Relaxed point defects in YAlH6 (R-3m)

Each is one defect in a periodic cell, named by the atoms that it adds and removes. Nearby atoms may have rearranged, and its site needn't be the most stable one. Unless it was free, the lattice is the bulk crystal's, which may come from another functional.

One interstitial He atom (Al9H54HeY9), relaxed in r2SCAN with the lattice free:
73
Lattice="-3.0959 5.5032 5.9447 -3.095 -5.6032 6.0356 6.1944 -0.0508 5.992" pbc="T T T"
Y 0.019 -0.093 2.978
H 0.166 -1.391 4.908
H -1.164 0.466 4.898
H 1.095 0.711 4.894
H -1.111 2.87 5.037
H -1.911 -2.391 5.103
H 3.029 -0.598 5.089
Al 0.035 -0.065 5.986
H 3.241 0.415 6.811
H -1.241 -3.141 6.926
H 1.015 -2.925 6.921
H 1.961 2.341 6.947
H -2.02 2.508 6.856
Y 0.005 3.638 6.938
Y -3.101 -1.859 7.027
Y 3.104 -1.924 6.961
H 5.135 -0.904 7.03
H -2.938 0.395 6.983
H -1.907 4.838 6.989
H -1.04 -0.851 7.069
H 1.22 -0.63 7.078
H -0.102 1.255 7.063
H -3.185 -4.376 7.174
Al -0.057 -3.73 8.009
Al 3.123 1.577 8.015
Al -3.064 1.781 7.98
H 0.205 2.29 8.849
H -1.108 4.185 8.848
H -3.035 -3.206 8.869
H 3.249 -3.226 8.938
H 1.877 -1.455 8.891
H -4.322 -1.279 8.903
H 4.168 -1.205 8.894
H -2.064 -1.127 8.913
H 1.165 4.417 8.859
Y 0.006 -0.098 8.966
H 2.051 0.715 9.02
H 4.339 0.988 9.048
H -3.189 3.132 9.029
H -1.084 -4.55 9.104
H 1.173 -4.278 9.086
H -0.166 -2.442 9.119
H -4.146 1.067 9.094
H -1.886 1.251 9.081
H 2.95 2.663 9.272
Al 0.096 3.605 9.935
Al -3.151 -1.924 9.989
Al 3.083 -1.909 10
H 3.208 4.279 10.696
H -1.212 0.521 10.817
H 1.034 0.707 10.848
H 0.087 -1.385 10.87
H -5.127 0.788 10.915
H 1.923 -4.962 10.951
Y -0.009 -3.737 11.037
Y 3.106 1.602 10.995
Y -3.077 1.825 10.979
H -1.023 2.83 11.015
H 2.011 -2.668 11.1
H -1.942 -2.549 11.065
H -3.229 -0.639 11.107
H 2.945 -0.592 11.078
H 1.239 3.017 11.069
Al -0.056 -0.031 11.935
H -3.049 0.491 12.845
H -1.24 -0.741 12.888
H 1.916 2.228 12.876
H 1.098 -3.111 12.995
H 1.185 -0.537 12.984
H -0.18 1.32 13.012
He -0.016 -1.704 14.019
Y 0.015 0.174 15.025
Al 0.009 -0.16 17.955
